Relaxed structures from a DFT study of B on Si's site next to Bi on Si's site in Si (Fd-3m)

They can include metastable forms, forms that only their symmetry keeps from distorting, and reference structures, such as a clean host or a free molecule. Many lattices were held, and may come from another functional. Learned potentials proposed many of the starting structures, and made any amorphous part.

A supercell with the defect (1 B, 1 Bi and 214 Si atoms), relaxed in r2SCAN:
216
Lattice="16.3327 0 0 0 0 16.3327 0 -16.3327 0" pbc="T T T"
Si 0.583 -15.749 0.514
Bi 14.43 -1.903 0.542
Si 6.12 -15.651 0.677
Si 11.545 -15.61 0.668
Si 3.391 -12.942 0.675
Si 8.836 -12.919 0.677
Si 14.292 -12.935 0.68
Si 0.681 -10.213 0.677
Si 6.117 -10.215 0.677
Si 11.57 -10.212 0.679
Si 3.414 -7.496 0.677
Si 8.837 -7.496 0.68
Si 14.294 -7.493 0.678
Si 0.723 -4.787 0.668
Si 6.121 -4.762 0.679
Si 11.546 -4.787 0.693
Si 3.398 -2.041 0.68
Si 8.84 -2.039 0.678
Si 4.757 -14.292 2.037
Si 10.19 -14.269 2.041
Si 15.668 -14.334 1.977
Si 2.041 -11.575 2.037
Si 7.479 -11.565 2.04
Si 12.933 -11.57 2.038
Si 4.767 -8.854 2.04
Si 10.206 -8.851 2.039
Si 15.655 -8.851 2.04
Si 2.064 -6.143 2.041
Si 7.482 -6.126 2.039
Si 12.932 -6.136 2.039
Si 4.763 -3.399 2.038
Si 10.197 -3.4 2.039
Si 1.998 -0.665 1.977
Si 7.481 -0.677 2.04
Si 15.772 -3.509 2.148
Si 12.823 -0.56 2.148
Si 3.372 -15.658 3.371
Si 8.843 -15.65 3.401
Si 14.303 -15.609 3.426
Si 0.675 -12.96 3.371
Si 6.12 -12.933 3.4
Si 11.568 -12.924 3.403
Si 3.4 -10.213 3.4
Si 8.844 -10.209 3.403
Si 14.292 -10.212 3.401
Si 0.683 -7.489 3.401
Si 6.123 -7.489 3.403
Si 11.567 -7.491 3.405
Si 3.409 -4.764 3.403
Si 8.841 -4.766 3.405
Si 14.279 -4.787 3.426
Si 11.546 -2.054 3.425
Si 0.723 -2.029 3.426
Si 6.121 -2.04 3.401
Si 15.656 -11.584 4.747
Si 4.748 -0.677 4.747
Si 2.039 -14.294 4.753
Si 7.483 -14.29 4.763
Si 12.93 -14.269 4.782
Si 4.763 -11.57 4.762
Si 10.206 -11.567 4.765
Si 12.932 -8.851 4.765
Si 2.043 -8.849 4.763
Si 7.486 -8.847 4.764
Si 4.765 -6.126 4.765
Si 10.207 -6.125 4.764
Si 15.657 -6.138 4.777
Si 2.064 -3.402 4.782
Si 7.482 -3.4 4.765
Si 12.932 -3.4 4.775
Si 10.195 -0.676 4.777
Si 15.651 -0.682 4.763
Si 0.681 -15.652 6.123
Si 6.117 -15.653 6.117
Si 11.571 -15.65 6.128
Si 3.399 -12.933 6.12
Si 8.846 -12.932 6.125
Si 14.295 -12.918 6.135
Si 0.68 -10.216 6.117
Si 6.123 -10.209 6.125
Si 11.568 -10.209 6.128
Si 3.401 -7.486 6.125
Si 8.845 -7.487 6.126
Si 14.291 -7.496 6.135
Si 0.683 -4.761 6.128
Si 6.123 -4.764 6.128
Si 11.566 -4.766 6.13
Si 3.414 -2.038 6.135
Si 8.837 -2.041 6.135
Si 14.294 -2.039 6.132
Si 4.763 -14.29 7.482
Si 10.209 -14.29 7.488
Si 15.654 -14.29 7.487
Si 2.042 -11.569 7.482
Si 7.486 -11.569 7.485
Si 12.931 -11.565 7.493
Si 15.656 -8.854 7.493
Si 4.764 -8.846 7.485
Si 10.208 -8.847 7.486
Si 2.043 -6.124 7.488
Si 7.485 -6.125 7.486
Si 12.932 -6.126 7.49
Si 4.767 -3.401 7.493
Si 10.206 -3.4 7.49
Si 15.656 -3.401 7.49
Si 2.042 -0.679 7.487
Si 7.479 -0.676 7.493
Si 12.931 -0.677 7.49
Si 3.403 -15.65 8.846
Si 0.683 -12.929 8.846
Si 6.126 -12.931 8.846
Si 3.402 -10.207 8.846
Si 8.847 -10.209 8.848
Si 6.124 -7.486 8.848
Si 11.568 -7.489 8.848
Si 8.844 -4.764 8.848
Si 8.855 -15.653 8.855
Si 14.295 -15.651 8.851
Si 11.571 -12.933 8.852
Si 14.294 -10.215 8.854
Si 0.68 -7.478 8.855
Si 3.4 -4.761 8.852
Si 14.292 -4.762 8.851
Si 0.681 -2.038 8.852
Si 6.118 -2.038 8.854
Si 11.57 -2.04 8.851
Si 2.045 -14.287 10.204
Si 7.489 -14.29 10.208
Si 12.934 -14.292 10.214
Si 4.766 -11.567 10.206
Si 10.209 -11.57 10.209
Si 15.655 -11.577 10.216
Si 12.931 -8.854 10.204
Si 2.042 -8.843 10.208
Si 7.486 -8.846 10.208
Si 4.763 -6.123 10.209
Si 10.206 -6.126 10.206
Si 15.656 -6.108 10.223
Si 2.041 -3.398 10.214
Si 7.479 -3.401 10.204
Si 12.933 -3.399 10.209
Si 4.756 -0.678 10.216
Si 10.225 -0.677 10.223
Si 15.656 -0.676 10.214
Si 11.6 -15.657 11.599
Si 0.689 -15.644 11.57
Si 6.125 -15.65 11.568
Si 3.405 -12.927 11.566
Si 8.852 -12.933 11.572
Si 14.297 -12.942 11.581
Si 0.683 -10.207 11.568
Si 6.126 -10.207 11.57
Si 11.571 -10.213 11.572
Si 3.399 -7.481 11.572
Si 8.846 -7.486 11.57
Si 14.295 -7.496 11.558
Si 6.12 -4.761 11.572
Si 11.568 -4.764 11.563
Si 0.675 -4.732 11.599
Si 3.391 -2.036 11.581
Si 8.836 -2.038 11.558
Si 14.292 -2.041 11.574
Si 4.767 -14.287 12.926
Si 10.218 -14.294 12.933
Si 15.655 -14.305 12.944
Si 2.045 -11.565 12.926
Si 7.489 -11.569 12.929
Si 12.934 -11.575 12.931
Si 4.763 -8.843 12.929
Si 10.209 -8.849 12.929
Si 15.654 -8.848 12.929
Si 2.039 -6.114 12.933
Si 7.483 -6.124 12.929
Si 12.93 -6.143 12.908
Si 4.757 -3.398 12.931
Si 10.19 -3.402 12.908
Si 2.027 -0.678 12.944
Si 7.485 -0.679 12.929
Si 15.668 -3.338 12.973
Si 12.994 -0.665 12.973
Si 14.303 -4.787 14.248
Si 11.545 -2.029 14.248
Si 8.849 -15.651 14.29
Si 3.401 -15.644 14.283
Si 11.6 -12.96 14.297
Si 0.689 -12.931 14.283
Si 6.125 -12.929 14.289
Si 3.403 -10.207 14.289
Si 8.854 -10.216 14.292
Si 14.295 -10.213 14.29
Si 0.681 -7.484 14.29
Si 6.117 -7.478 14.292
Si 11.571 -7.489 14.289
Si 8.844 -4.761 14.289
Si 3.372 -4.732 14.296
Si 6.12 -2.038 14.29
Si 14.458 -15.75 14.388
Si 0.583 -1.875 14.388
Si 12.823 -3.509 15.532
B 15.816 -0.517 15.488
Si 2.027 -14.305 15.65
Si 12.994 -14.335 15.636
Si 4.756 -11.577 15.649
Si 10.225 -11.584 15.648
Si 15.656 -11.576 15.648
Si 7.479 -8.854 15.648
Si 12.931 -8.851 15.649
Si 4.748 -6.108 15.648
Si 10.195 -6.138 15.647
Si 7.481 -3.401 15.649
Si 1.998 -3.338 15.636
Si 4.757 -0.676 15.648
Si 7.485 -14.29 15.65
Si 2.042 -8.848 15.65
Si 15.651 -6.124 15.654
Si 10.209 -0.682 15.653
